Relaxed structures: Pnma Ni2Si(100) on Fm-3m CsH(100)

4 cells of Ni2Si(100) on 5 of CsH(100), with [02-1] along [01-3]; the film is strained by +0.9% and −4.5% in the plane and +3.3% along its normal. The learned potential PET-MAD placed the film on the substrate, for up to three pairs of terminations. DFT then relaxed up to 6 Å on each side of the interface, with the rest of the substrate held and the rest of the film rigid, and the same atoms of each slab alone.

The interface (30 Cs, 30 H, 80 Ni and 40 Si atoms), relaxed in r2SCAN+rVV10:
180
Lattice="4.4652 8.9303 0 -8.9303 4.4652 0 0 0 44.8" pbc="T T F"
Cs -2.233 2.231 7.155
H -4.47 4.459 7.22
H -0.005 4.459 7.22
Cs -6.698 6.696 7.155
Cs -2.233 6.696 7.155
Cs 2.232 6.696 7.155
H -4.47 8.924 7.22
H -0.005 8.924 7.22
H 4.46 8.924 7.22
Cs -2.233 11.161 7.155
H -2.241 2.231 10.295
Cs -8.919 4.474 10.309
Cs -4.454 4.474 10.309
Cs 0.012 4.474 10.309
H -6.706 6.696 10.295
H -2.241 6.696 10.295
H 2.224 6.696 10.295
Cs -4.454 8.939 10.309
Cs 0.012 8.939 10.309
H -2.241 11.161 10.295
H 0 0 13.475
Cs -2.233 2.233 13.475
H -4.465 4.465 13.475
H 0 4.465 13.475
Cs -6.698 6.698 13.475
Cs -2.233 6.698 13.475
Cs 2.233 6.698 13.475
H -4.465 8.93 13.475
H 0 8.93 13.475
Cs -2.233 11.163 13.475
Cs 0 0 16.632
H -2.233 2.233 16.632
Cs -4.465 4.465 16.632
Cs 0 4.465 16.632
H -6.698 6.698 16.632
H -2.233 6.698 16.632
H 2.233 6.698 16.632
Cs -4.465 8.93 16.632
Cs 0 8.93 16.632
H -2.233 11.163 16.632
Cs -2.254 2.222 19.737
Cs 2.244 6.726 19.716
Cs -6.739 6.768 19.723
H -8.825 4.475 19.788
H 0.005 4.474 19.757
Cs -2.188 6.649 19.826
H -0.081 8.927 19.805
Cs -2.224 11.147 19.82
H -4.557 4.548 19.937
H -4.397 8.866 19.909
H -2.181 2.437 22.587
H 2.156 6.552 22.576
Cs 4.194 8.661 23.046
Cs -0.039 4.518 23.159
Cs 0.386 9.084 23.219
Cs -4.723 8.849 23.452
Cs -4.31 4.475 23.563
H -1.953 7.502 24.216
H -2.723 11.141 24.239
H -7.083 6.017 24.888
Ni -1.831 7.63 25.746
Ni -2.893 11.146 25.765
Ni -8.375 5.559 25.867
Ni -0.659 4.362 25.996
Ni -6.064 6.312 26.169
Si -1.301 9.714 26.42
Si -3.918 6.976 26.508
Si 2.852 9.292 26.526
Si -5.011 10.452 26.542
Ni -4.906 2.828 26.583
Si -2.752 3.619 26.584
Ni 1.755 5.238 26.569
Si -0.07 6.474 26.556
Ni 0.622 8.604 26.584
Si 1.119 3.134 26.707
Si -6.68 4.21 26.66
Ni -3.319 9.077 27.192
Ni -4.338 12.5 27.245
Ni -0.964 2.379 27.285
Ni -2.179 5.714 27.259
Ni -4.583 4.978 27.718
Ni -5.63 8.235 27.732
Ni -3.255 1.632 27.841
Ni 2.26 7.256 27.776
Ni -1.151 7.932 28.223
Ni -2.26 11.256 28.245
Ni 0.004 4.622 28.348
Ni -7.731 5.742 28.308
Ni -3.529 7.134 28.828
Ni -4.638 10.503 28.838
Ni -2.395 3.8 28.887
Ni 3.203 9.384 28.888
Si -4.574 3.059 29.016
Si 2.134 5.322 29.022
Si 0.996 8.659 29.039
Si -5.667 6.425 29.112
Si -1.724 5.891 29.438
Si -2.844 9.223 29.384
Si -3.952 12.581 29.441
Si -0.605 2.537 29.474
Ni -0.706 9.942 29.748
Ni 1.543 3.268 29.765
Ni -6.272 4.336 29.755
Ni 0.42 6.615 29.758
Ni -2.781 1.812 30.329
Ni -3.897 5.158 30.295
Ni 2.811 7.393 30.313
Ni -4.991 8.521 30.29
Ni 0.518 1.043 30.784
Ni -0.616 4.401 30.804
Ni -1.744 7.75 30.76
Ni -2.849 11.073 30.763
Ni -4.899 2.963 31.377
Ni 1.799 5.195 31.377
Ni -6.015 6.312 31.377
Ni 0.682 8.544 31.377
Si -2.746 3.684 31.643
Si -3.863 7.033 31.643
Si 2.835 9.266 31.643
Si -4.979 10.382 31.643
Si 1.16 3.127 31.992
Si -6.654 4.243 31.992
Si 0.044 6.476 31.992
Si -1.072 9.824 31.992
Ni -0.992 2.404 32.257
Ni -2.109 5.753 32.257
Ni -3.225 9.102 32.257
Ni -4.341 12.451 32.257
Ni -4.49 4.961 32.805
Ni 2.208 7.193 32.805
Ni -5.606 8.31 32.805
Ni 1.091 10.542 32.805
Ni -0.055 4.581 33.282
Ni -7.869 5.698 33.282
Ni -1.172 7.93 33.282
Ni -2.288 11.279 33.282
Ni -2.413 3.794 33.876
Ni -3.53 7.142 33.876
Ni 3.168 9.375 33.876
Ni -4.646 10.491 33.876
Si -4.578 3.072 34.086
Si 2.12 5.305 34.086
Si -5.694 6.421 34.086
Si 1.004 8.654 34.086
Si -0.708 2.502 34.583
Si -1.825 5.851 34.583
Si -2.941 9.2 34.583
Si -4.057 12.549 34.583
Ni 1.47 3.228 34.704
Ni -6.344 4.344 34.704
Ni 0.353 6.577 34.704
Ni -0.763 9.926 34.704
Ni -2.849 1.787 35.3
Ni -3.966 5.136 35.3
Ni 2.732 7.368 35.3
Ni -5.082 8.485 35.3
Ni -0.559 4.414 35.813
Ni -8.373 5.53 35.813
Ni -1.675 7.763 35.813
Ni -2.792 11.112 35.813
Ni -4.971 2.944 36.315
Ni 1.727 5.176 36.315
Ni -6.087 6.292 36.315
Ni 0.611 8.525 36.315
Ni -1.068 2.384 37.042
Si 1.093 3.104 37.036
Si -2.889 3.637 36.953
Si -6.721 4.221 37.036
Ni -2.184 5.733 37.042
Si -0.024 6.453 37.036
Si -4.005 6.986 36.953
Ni -3.3 9.082 37.042
Si 2.693 9.218 36.953
Si -1.14 9.802 37.036
Si -5.122 10.335 36.953
Ni -4.417 12.43 37.042
Ni -4.611 4.925 37.68
Ni 2.087 7.158 37.68
Ni -5.727 8.274 37.68
Ni 0.971 10.507 37.68

The strained slab of Pnma Ni2Si(100) alone (80 Ni and 40 Si atoms), relaxed in r2SCAN+rVV10:
120
Lattice="4.4652 8.9303 0 -8.9303 4.4652 0 0 0 25.6" pbc="T T F"
Ni 0.439 1.02 6.872
Ni -0.678 4.372 6.872
Ni -1.794 7.718 6.872
Ni -2.911 11.071 6.872
Si 1.051 3.087 7.474
Si -2.761 3.677 7.519
Si -6.76 4.204 7.48
Si -0.063 6.437 7.477
Si -3.877 7.025 7.519
Si 2.821 9.258 7.52
Si -1.182 9.784 7.473
Si -4.994 10.376 7.519
Ni -4.935 2.95 7.555
Ni 1.763 5.183 7.555
Ni -6.052 6.303 7.555
Ni 0.645 8.535 7.555
Ni -1.02 2.397 8.225
Ni -2.136 5.745 8.226
Ni -3.252 9.095 8.224
Ni -4.368 12.444 8.227
Ni -4.432 4.98 8.769
Ni 2.266 7.213 8.769
Ni -5.547 8.33 8.77
Ni 1.152 10.562 8.77
Ni 0.019 4.603 9.281
Ni -7.795 5.72 9.281
Ni -1.097 7.952 9.28
Ni -2.213 11.301 9.281
Ni -2.378 3.805 9.847
Ni -3.494 7.153 9.846
Ni 3.204 9.386 9.847
Ni -4.611 10.503 9.847
Si -4.558 3.077 10.017
Si 2.14 5.31 10.017
Si -5.674 6.427 10.017
Si 1.023 8.659 10.016
Si -0.581 2.543 10.413
Si -1.697 5.892 10.413
Si -2.814 9.241 10.412
Si -3.93 12.589 10.415
Ni 1.56 3.256 10.748
Ni -6.254 4.372 10.748
Ni 0.444 6.605 10.748
Ni -0.672 9.954 10.749
Ni -2.747 1.822 11.303
Ni -3.864 5.171 11.302
Ni 2.833 7.403 11.303
Ni -4.98 8.519 11.303
Ni 0.521 1.05 11.777
Ni -0.595 4.398 11.777
Ni -1.712 7.747 11.777
Ni -2.827 11.096 11.777
Ni -4.879 2.969 12.367
Ni 1.819 5.201 12.367
Ni -5.995 6.318 12.367
Ni 0.703 8.55 12.367
Si -2.726 3.69 12.632
Si -3.842 7.039 12.632
Si 2.856 9.272 12.632
Si -4.959 10.388 12.632
Si 1.181 3.133 12.982
Si -6.633 4.249 12.982
Si 0.064 6.482 12.982
Si -1.052 9.83 12.982
Ni -0.972 2.41 13.246
Ni -2.088 5.759 13.246
Ni -3.204 9.108 13.246
Ni -4.321 12.457 13.246
Ni -4.47 4.967 13.794
Ni 2.228 7.199 13.794
Ni -5.586 8.316 13.794
Ni 1.112 10.548 13.794
Ni -0.035 4.587 14.272
Ni -7.849 5.704 14.272
Ni -1.151 7.936 14.272
Ni -2.267 11.285 14.272
Ni -2.393 3.8 14.866
Ni -3.509 7.148 14.866
Ni 3.189 9.381 14.866
Ni -4.625 10.497 14.866
Si -4.557 3.078 15.076
Si 2.14 5.311 15.076
Si -5.674 6.427 15.076
Si 1.024 8.66 15.076
Si -0.688 2.508 15.572
Si -1.804 5.857 15.572
Si -2.92 9.206 15.572
Si -4.037 12.555 15.572
Ni 1.49 3.234 15.694
Ni -6.324 4.35 15.694
Ni 0.374 6.583 15.694
Ni -0.742 9.932 15.694
Ni -2.829 1.793 16.29
Ni -3.945 5.142 16.29
Ni 2.753 7.374 16.29
Ni -5.062 8.491 16.29
Ni -0.539 4.42 16.802
Ni -8.352 5.536 16.802
Ni -1.655 7.769 16.802
Ni -2.771 11.118 16.802
Ni -4.95 2.95 17.304
Ni 1.747 5.182 17.304
Ni -6.067 6.298 17.304
Ni 0.631 8.531 17.304
Si -2.868 3.643 17.942
Si -3.985 6.992 17.942
Si 2.713 9.225 17.942
Si -5.101 10.341 17.942
Ni -1.047 2.39 18.032
Si 1.113 3.11 18.026
Si -6.701 4.227 18.026
Ni -2.164 5.739 18.032
Si -0.003 6.459 18.026
Ni -3.28 9.088 18.032
Si -1.119 9.808 18.026
Ni -4.396 12.436 18.032
Ni -4.59 4.931 18.669
Ni 2.107 7.164 18.669
Ni -5.707 8.28 18.669
Ni 0.991 10.513 18.669

The interface (30 Cs, 30 H, 80 Ni and 40 Si atoms), relaxed in r2SCAN+rVV10:
180
Lattice="4.4652 8.9303 0 -8.9303 4.4652 0 0 0 43.2" pbc="T T F"
Cs -2.233 2.231 6.745
Cs -6.698 6.696 6.745
Cs -2.233 6.696 6.745
Cs 2.232 6.696 6.745
Cs -2.233 11.161 6.745
H -4.47 4.459 6.81
H -0.005 4.459 6.81
H -4.47 8.924 6.81
H -0.005 8.924 6.81
H 4.46 8.924 6.81
H -2.241 2.231 9.886
Cs -8.919 4.474 9.899
Cs -4.454 4.474 9.899
Cs 0.012 4.474 9.899
H -6.706 6.696 9.886
H -2.241 6.696 9.886
H 2.224 6.696 9.886
Cs -4.454 8.939 9.899
Cs 0.012 8.939 9.899
H -2.241 11.161 9.886
H 0 0 13.065
Cs -2.233 2.233 13.065
H -4.465 4.465 13.065
H 0 4.465 13.065
Cs -6.698 6.698 13.065
Cs -2.233 6.698 13.065
Cs 2.233 6.698 13.065
H -4.465 8.93 13.065
H 0 8.93 13.065
Cs -2.233 11.163 13.065
Cs 0 0 16.223
H -2.233 2.233 16.223
Cs -4.465 4.465 16.223
Cs 0 4.465 16.223
H -6.698 6.698 16.223
H -2.233 6.698 16.223
H 2.233 6.698 16.223
Cs -4.465 8.93 16.223
Cs 0 8.93 16.223
H -2.233 11.163 16.223
Cs -6.645 6.679 19.187
Cs -2.195 11.207 19.307
H -4.421 4.378 19.378
H -0.006 4.499 19.363
Cs 2.239 6.703 19.396
H -0.003 8.927 19.428
H -4.375 9.024 19.377
H -4.481 13.356 19.39
Cs -2.195 2.247 19.497
Cs -2.288 6.633 19.538
H -6.469 6.904 21.968
Cs 0.44 4.49 22.547
Cs -8.707 4.813 22.628
Cs -4.32 8.921 22.561
Cs -0.135 9.071 22.68
H -2.225 6.302 22.84
Cs -4.76 4.603 22.913
H -2.54 2.198 23.292
H 2.483 7.318 23.314
H -2.471 11.284 23.64
Ni -2.109 5.983 24.373
Ni -2.67 2.085 24.86
Ni 2.458 7.451 24.88
Ni -5.238 8.504 25.128
Ni -2.652 11.3 25.182
Ni -0.351 4.654 25.423
Ni -8.196 5.713 25.436
Ni -1.522 8.003 25.399
Si 0.289 6.778 25.815
Si -4.831 10.627 25.813
Si 1.406 3.3 25.94
Si -2.517 4.025 25.93
Si -3.62 7.09 25.866
Si 3.04 9.471 25.905
Ni -4.672 3.148 26.092
Si -6.551 4.345 26.12
Ni -5.805 6.396 26.134
Ni 0.812 8.91 26.071
Si -1.06 10.044 26.126
Ni 1.958 5.397 26.172
Ni -3.194 9.259 26.595
Ni -4.213 12.615 26.648
Ni -0.77 2.652 26.668
Ni -1.787 6.005 26.77
Ni -3.031 1.902 27.34
Ni -4.139 5.178 27.308
Ni 2.407 7.463 27.333
Ni -5.426 8.482 27.456
Ni -2.059 11.5 27.72
Ni 0.226 4.797 27.835
Ni -7.594 5.913 27.829
Ni -0.897 8.176 27.788
Ni -4.465 10.699 28.244
Ni -1.071 0.665 28.292
Ni -2.164 4.035 28.34
Ni -3.306 7.339 28.276
Si -4.361 3.287 28.555
Si 2.31 5.535 28.589
Si -5.467 6.577 28.59
Si 1.2 8.906 28.567
Si -2.654 9.439 28.805
Si -0.39 2.742 28.885
Si -3.774 12.778 28.874
Si -1.518 6.108 28.985
Ni -6.093 4.534 29.283
Ni 0.614 6.83 29.293
Ni -7.179 7.91 29.299
Ni -0.522 10.177 29.267
Ni -2.549 2.031 29.806
Ni -3.682 5.377 29.813
Ni 3.033 7.613 29.794
Ni -4.742 8.742 29.822
Ni -2.69 11.266 30.244
Ni -0.425 4.578 30.295
Ni -8.26 5.7 30.283
Ni -1.572 7.986 30.272
Ni -4.708 3.17 30.895
Ni 1.989 5.402 30.895
Ni -5.825 6.519 30.895
Ni 0.873 8.751 30.895
Si -2.556 3.891 31.161
Si -3.672 7.24 31.161
Si 3.026 9.473 31.161
Si -4.788 10.589 31.161
Si 1.351 3.334 31.51
Si -6.463 4.45 31.51
Si 0.235 6.682 31.51
Si -0.882 10.031 31.51
Ni -0.807 2.609 31.789
Ni -1.924 5.957 31.789
Ni -3.04 9.306 31.789
Ni -4.156 12.655 31.789
Ni -3.18 1.82 32.319
Ni -4.296 5.169 32.319
Ni 2.402 7.401 32.319
Ni -5.412 8.518 32.319
Ni 0.129 4.786 32.774
Ni -7.685 5.902 32.774
Ni -0.988 8.135 32.774
Ni -2.104 11.484 32.774
Ni -1.092 0.656 33.43
Ni -2.209 4.005 33.43
Ni -3.325 7.354 33.43
Ni -4.441 10.703 33.43
Si -4.375 3.283 33.608
Si 2.323 5.516 33.608
Si -5.491 6.632 33.608
Si 1.207 8.865 33.608
Si -0.487 2.719 34.107
Si -1.603 6.068 34.107
Si -2.719 9.416 34.107
Si -3.836 12.765 34.107
Ni 1.702 3.449 34.154
Ni -6.112 4.565 34.154
Ni 0.586 6.798 34.154
Ni -0.531 10.146 34.154
Ni -2.674 1.989 34.849
Ni -3.791 5.338 34.849
Ni 2.907 7.571 34.849
Ni -4.907 8.687 34.849
Ni -0.213 4.672 35.295
Ni -8.027 5.788 35.295
Ni -1.329 8.021 35.295
Ni -2.445 11.37 35.295
Ni -4.649 3.193 35.887
Ni 2.048 5.425 35.887
Ni -5.766 6.542 35.887
Ni 0.932 8.774 35.887
Si -2.493 3.91 36.069
Si -3.609 7.259 36.069
Si 3.089 9.491 36.069
Si -4.725 10.608 36.069
Ni -0.755 2.63 36.484
Si 1.396 3.347 36.472
Si -6.418 4.464 36.472
Ni -1.871 5.978 36.484
Si 0.28 6.696 36.472
Ni -2.987 9.327 36.484
Si -0.837 10.045 36.472
Ni -4.103 12.676 36.484

The strained slab of Pnma Ni2Si(100) alone (80 Ni and 40 Si atoms), relaxed in r2SCAN+rVV10:
120
Lattice="4.4652 8.9303 0 -8.9303 4.4652 0 0 0 25.6" pbc="T T F"
Ni -2.981 1.893 7.036
Ni -4.097 5.242 7.036
Ni 2.601 7.474 7.036
Ni -5.214 8.591 7.036
Ni -0.384 4.619 7.321
Ni -8.198 5.735 7.321
Ni -1.501 7.968 7.321
Ni -2.617 11.317 7.321
Si 1.354 3.338 7.836
Si -6.46 4.454 7.836
Si 0.237 6.687 7.836
Si -0.879 10.036 7.836
Si -2.52 3.907 7.879
Si -3.636 7.256 7.879
Si 3.062 9.489 7.879
Si -4.752 10.605 7.879
Ni -4.719 3.174 8.174
Ni 1.979 5.406 8.174
Ni -5.835 6.523 8.174
Ni 0.862 8.755 8.174
Ni -0.803 2.619 8.615
Ni -1.919 5.968 8.615
Ni -3.035 9.317 8.615
Ni -4.151 12.666 8.615
Ni -3.115 1.848 9.436
Ni -4.231 5.197 9.436
Ni 2.467 7.43 9.436
Ni -5.347 8.546 9.436
Ni 0.223 4.821 9.799
Ni -7.591 5.938 9.799
Ni -0.893 8.17 9.799
Ni -2.01 11.519 9.799
Ni -1.055 0.674 10.266
Ni -2.172 4.023 10.266
Ni -3.288 7.372 10.266
Ni -4.404 10.721 10.266
Si -4.357 3.294 10.615
Si 2.34 5.527 10.615
Si -5.474 6.643 10.615
Si 1.224 8.876 10.615
Si -0.381 2.759 10.843
Si -1.498 6.108 10.843
Si -2.614 9.457 10.843
Si -3.73 12.806 10.843
Ni -6.074 4.582 11.313
Ni 0.624 6.815 11.314
Ni -7.19 7.931 11.313
Ni -0.492 10.164 11.313
Ni -2.501 2.054 11.843
Ni -3.617 5.403 11.843
Ni 3.08 7.635 11.843
Ni -4.734 8.752 11.843
Ni -0.445 4.598 12.283
Ni -8.259 5.714 12.283
Ni -1.561 7.947 12.283
Ni -2.678 11.296 12.283
Ni -4.699 3.179 12.923
Ni 1.999 5.411 12.923
Ni -5.815 6.528 12.923
Ni 0.883 8.76 12.923
Si -2.546 3.9 13.189
Si -3.663 7.249 13.189
Si 3.035 9.482 13.189
Si -4.779 10.598 13.189
Si 1.36 3.343 13.538
Si -6.454 4.459 13.538
Si 0.244 6.691 13.538
Si -0.872 10.04 13.538
Ni -0.798 2.618 13.816
Ni -1.914 5.966 13.816
Ni -3.031 9.315 13.816
Ni -4.147 12.664 13.816
Ni -3.17 1.829 14.347
Ni -4.287 5.178 14.347
Ni 2.411 7.41 14.347
Ni -5.403 8.527 14.347
Ni 0.138 4.795 14.802
Ni -7.676 5.911 14.802
Ni -0.978 8.144 14.802
Ni -2.094 11.493 14.802
Ni -1.083 0.665 15.458
Ni -2.199 4.014 15.458
Ni -3.316 7.363 15.458
Ni -4.432 10.711 15.458
Si -4.365 3.292 15.636
Si 2.333 5.525 15.636
Si -5.481 6.641 15.636
Si 1.216 8.874 15.636
Si -0.477 2.728 16.135
Si -1.594 6.076 16.135
Si -2.71 9.425 16.135
Si -3.826 12.774 16.135
Ni 1.711 3.458 16.182
Ni -6.103 4.574 16.182
Ni 0.595 6.807 16.182
Ni -0.521 10.155 16.182
Ni -2.665 1.998 16.877
Ni -3.781 5.347 16.877
Ni 2.917 7.58 16.877
Ni -4.897 8.696 16.877
Ni -0.203 4.681 17.323
Ni -8.017 5.797 17.323
Ni -1.32 8.03 17.323
Ni -2.436 11.378 17.323
Ni -4.64 3.202 17.915
Ni 2.058 5.434 17.915
Ni -5.756 6.551 17.915
Ni 0.941 8.783 17.915
Si -2.483 3.919 18.097
Si -3.599 7.268 18.097
Si 3.098 9.5 18.097
Si -4.716 10.617 18.097
Ni -0.745 2.639 18.512
Si 1.405 3.356 18.5
Si -6.409 4.472 18.5
Ni -1.861 5.987 18.512
Si 0.289 6.705 18.5
Ni -2.978 9.336 18.512
Si -0.827 10.054 18.5
Ni -4.094 12.685 18.512

The interface (30 Cs, 30 H, 80 Ni and 40 Si atoms), relaxed in r2SCAN+rVV10:
180
Lattice="4.4652 8.9303 0 -8.9303 4.4652 0 0 0 44.8" pbc="T T F"
Cs -2.233 2.231 7.079
H -4.47 4.459 7.144
H -0.005 4.459 7.144
Cs -6.698 6.696 7.079
Cs -2.233 6.696 7.079
Cs 2.232 6.696 7.079
H -4.47 8.924 7.144
H -0.005 8.924 7.144
H 4.46 8.924 7.144
Cs -2.233 11.161 7.079
H -2.241 2.231 10.219
Cs -8.919 4.474 10.233
Cs -4.454 4.474 10.233
Cs 0.012 4.474 10.233
H -6.706 6.696 10.219
H -2.241 6.696 10.219
H 2.224 6.696 10.219
Cs -4.454 8.939 10.233
Cs 0.012 8.939 10.233
H -2.241 11.161 10.219
H 0 0 13.399
Cs -2.233 2.233 13.399
H -4.465 4.465 13.399
H 0 4.465 13.399
Cs -6.698 6.698 13.399
Cs -2.233 6.698 13.399
Cs 2.233 6.698 13.399
H -4.465 8.93 13.399
H 0 8.93 13.399
Cs -2.233 11.163 13.399
Cs 0 0 16.556
H -2.233 2.233 16.556
Cs -4.465 4.465 16.556
Cs 0 4.465 16.556
H -6.698 6.698 16.556
H -2.233 6.698 16.556
H 2.233 6.698 16.556
Cs -4.465 8.93 16.556
Cs 0 8.93 16.556
H -2.233 11.163 16.556
Cs -2.205 11.145 19.624
Cs -2.206 2.141 19.712
H -4.475 4.396 19.739
H -0.027 4.456 19.698
Cs -2.254 6.584 19.681
Cs -6.687 6.703 19.697
Cs 2.252 6.658 19.686
H -4.338 8.896 19.744
H -4.387 13.316 19.732
H -0.098 8.859 19.841
H -2.194 2.399 22.609
H -6.555 6.602 22.604
H 2.401 6.645 22.571
Cs 0.189 4.318 23.009
Cs 0.009 0.11 23.1
Cs -4.565 8.949 23.097
Cs -4.732 4.196 23.28
Cs 0.605 8.894 23.293
H -2.526 11.435 24.53
H -1.863 8.089 24.595
Ni -2.854 11.531 26.012
Ni -1.736 8.09 26.096
Si -2.786 4.052 26.311
Si -3.876 7.363 26.292
Si 2.751 9.653 26.296
Si -5.006 10.808 26.261
Ni 0.445 1.551 26.375
Si 1.354 3.567 26.439
Ni -0.579 4.665 26.386
Si 0.016 6.795 26.547
Si -1.157 10.197 26.456
Si -6.725 4.672 26.572
Ni -3.522 1.977 26.846
Ni -4.558 5.311 26.887
Ni 2.132 7.567 26.861
Ni -5.538 8.729 26.881
Ni -1.271 2.704 27.547
Ni -2.214 6.09 27.497
Ni -3.258 9.509 27.496
Ni -4.446 12.812 27.454
Ni -5.545 3.149 27.904
Ni 0.045 8.725 27.888
Ni 1.247 5.367 27.952
Ni -6.586 6.553 27.962
Ni -3.151 3.956 28.619
Ni -4.21 7.303 28.592
Ni 2.44 9.505 28.6
Ni -5.334 10.667 28.574
Si 0.163 1.342 28.728
Si -0.936 4.651 28.74
Si -2.042 8.019 28.708
Si -3.173 11.399 28.724
Si -4.9 5.237 29.133
Si 1.8 7.436 29.106
Si -5.986 8.581 29.119
Si 0.687 10.799 29.102
Ni 0.786 3.389 29.427
Ni -7.035 4.526 29.412
Ni -0.329 6.726 29.408
Ni -1.448 10.091 29.413
Ni -1.613 2.588 30.047
Ni -2.706 5.951 30.034
Ni 3.987 8.181 30.021
Ni -3.824 9.303 30.021
Ni -4.897 3.357 30.47
Ni 1.816 5.597 30.489
Ni -6.004 6.721 30.495
Ni 0.689 8.94 30.466
Ni 0.514 1.442 31.033
Ni -0.599 4.789 31.037
Ni -1.712 8.14 31.025
Ni -2.831 11.492 31.032
Si -2.759 4.073 31.312
Si -3.869 7.425 31.31
Si 2.825 9.647 31.315
Si -4.986 10.771 31.31
Si 1.148 3.519 31.681
Si -6.666 4.636 31.681
Si 0.032 6.868 31.681
Si -1.085 10.217 31.681
Ni -3.394 2.001 31.946
Ni -4.511 5.349 31.946
Ni 2.187 7.582 31.946
Ni -5.627 8.698 31.946
Ni -0.994 2.783 32.542
Ni -2.11 6.132 32.542
Ni -3.227 9.481 32.542
Ni -4.343 12.83 32.542
Ni -5.507 3.159 32.978
Ni 1.191 5.391 32.978
Ni -6.623 6.508 32.978
Ni 0.074 8.74 32.978
Ni -3.104 3.953 33.557
Ni -4.221 7.302 33.557
Ni 2.477 9.534 33.557
Ni -5.337 10.651 33.557
Si 0.156 1.315 33.887
Si -0.96 4.664 33.887
Si -2.077 8.013 33.887
Si -3.193 11.362 33.887
Si -3.704 1.894 34.239
Si -4.821 5.243 34.239
Si 1.877 7.475 34.239
Si -5.937 8.592 34.239
Ni 0.805 3.396 34.488
Ni -7.009 4.512 34.488
Ni -0.311 6.745 34.488
Ni -1.428 10.094 34.488
Ni -1.58 2.599 35.042
Ni -2.697 5.948 35.042
Ni 4.001 8.181 35.042
Ni -3.813 9.297 35.042
Ni -4.981 3.329 35.404
Ni 1.717 5.562 35.404
Ni -6.097 6.678 35.404
Ni 0.6 8.911 35.404
Ni 0.536 1.446 36.133
Ni -0.58 4.795 36.133
Ni -1.697 8.144 36.133
Ni -2.813 11.493 36.133
Ni -3.364 2.008 36.692
Ni -4.48 5.356 36.692
Ni 2.217 7.589 36.692
Ni -5.596 8.705 36.692
Si -2.7 4.089 36.809
Si -3.816 7.438 36.809
Si 2.881 9.671 36.809
Si -4.933 10.787 36.809
Si 1.136 3.507 36.853
Si -6.678 4.624 36.853
Si 0.02 6.856 36.853
Si -1.097 10.205 36.853
Ni -0.984 2.799 37.474
Ni -2.101 6.148 37.474
Ni -3.217 9.497 37.474
Ni -4.333 12.846 37.474
Ni -5.172 3.265 37.773
Ni 1.526 5.497 37.773
Ni -6.288 6.613 37.773
Ni 0.409 8.846 37.773

The strained slab of Pnma Ni2Si(100) alone (80 Ni and 40 Si atoms), relaxed in r2SCAN+rVV10:
120
Lattice="4.4652 8.9303 0 -8.9303 4.4652 0 0 0 25.6" pbc="T T F"
Ni 0.402 1.407 7.04
Si -2.894 4.029 7.045
Ni -0.714 4.755 7.04
Si -4.01 7.378 7.045
Ni -1.83 8.104 7.04
Si 2.687 9.61 7.045
Si -5.127 10.726 7.045
Ni -2.946 11.453 7.04
Si 1.022 3.474 7.464
Si -6.793 4.59 7.467
Si -0.095 6.822 7.467
Si -1.211 10.171 7.466
Ni -3.525 1.958 7.652
Ni -4.642 5.307 7.652
Ni 2.056 7.539 7.652
Ni -5.758 8.656 7.652
Ni -1.24 2.72 8.187
Ni -2.356 6.068 8.187
Ni -3.472 9.417 8.187
Ni -4.589 12.766 8.186
Ni -5.486 3.165 8.688
Ni 1.212 5.397 8.688
Ni -6.603 6.514 8.688
Ni 0.095 8.746 8.688
Si 0.159 1.325 9.438
Ni -3.138 3.947 9.369
Si -0.957 4.674 9.438
Ni -4.254 7.296 9.368
Si -2.073 8.023 9.438
Ni 2.444 9.528 9.369
Ni -5.371 10.645 9.368
Si -3.19 11.372 9.438
Si -4.888 5.225 9.917
Si 1.81 7.457 9.917
Si -6.005 8.573 9.917
Si 0.693 10.806 9.917
Ni 0.767 3.389 10.141
Ni -7.046 4.505 10.141
Ni -0.349 6.738 10.141
Ni -1.465 10.086 10.141
Ni -1.594 2.601 10.768
Ni -2.71 5.95 10.767
Ni 3.988 8.182 10.767
Ni -3.827 9.298 10.768
Ni -4.907 3.359 11.242
Ni 1.791 5.591 11.242
Ni -6.023 6.707 11.242
Ni 0.674 8.94 11.242
Ni 0.501 1.438 11.761
Ni -0.615 4.787 11.761
Ni -1.731 8.136 11.761
Ni -2.848 11.485 11.761
Si -2.768 4.069 12.055
Si -3.884 7.418 12.055
Si 2.814 9.65 12.055
Si -5 10.766 12.055
Si 1.128 3.514 12.425
Si -6.686 4.63 12.425
Si 0.012 6.863 12.425
Si -1.105 10.211 12.425
Ni -3.414 1.995 12.69
Ni -4.531 5.344 12.69
Ni 2.167 7.576 12.69
Ni -5.647 8.693 12.69
Ni -1.014 2.778 13.287
Ni -2.13 6.127 13.287
Ni -3.246 9.475 13.287
Ni -4.363 12.824 13.287
Ni -5.527 3.153 13.723
Ni 1.171 5.386 13.723
Ni -6.643 6.502 13.723
Ni 0.054 8.735 13.723
Ni -3.124 3.947 14.302
Ni -4.24 7.296 14.302
Ni 2.457 9.529 14.302
Ni -5.357 10.645 14.302
Si 0.136 1.31 14.632
Si -0.98 4.659 14.632
Si -2.097 8.007 14.632
Si -3.213 11.356 14.632
Si -3.724 1.888 14.983
Si -4.841 5.237 14.983
Si 1.857 7.47 14.983
Si -5.957 8.586 14.983
Ni 0.785 3.39 15.232
Ni -7.029 4.506 15.232
Ni -0.331 6.739 15.232
Ni -1.448 10.088 15.232
Ni -1.6 2.594 15.787
Ni -2.716 5.943 15.787
Ni 3.981 8.175 15.787
Ni -3.833 9.292 15.787
Ni -5.001 3.324 16.148
Ni 1.697 5.556 16.148
Ni -6.117 6.672 16.148
Ni 0.581 8.905 16.148
Ni 0.516 1.44 16.877
Ni -0.6 4.789 16.877
Ni -1.717 8.138 16.877
Ni -2.833 11.487 16.877
Ni -3.384 2.002 17.437
Ni -4.5 5.351 17.437
Ni 2.197 7.583 17.437
Ni -5.617 8.7 17.437
Si 1.116 3.502 17.597
Si -2.72 4.084 17.553
Si -6.698 4.618 17.597
Si 0 6.85 17.597
Si -3.836 7.433 17.553
Si 2.862 9.665 17.553
Si -1.117 10.199 17.597
Si -4.952 10.781 17.553
Ni -1.004 2.794 18.218
Ni -2.121 6.143 18.218
Ni -3.237 9.491 18.218
Ni -4.353 12.84 18.218
Ni -5.192 3.259 18.517
Ni 1.506 5.492 18.517
Ni -6.309 6.608 18.517
Ni 0.389 8.84 18.517
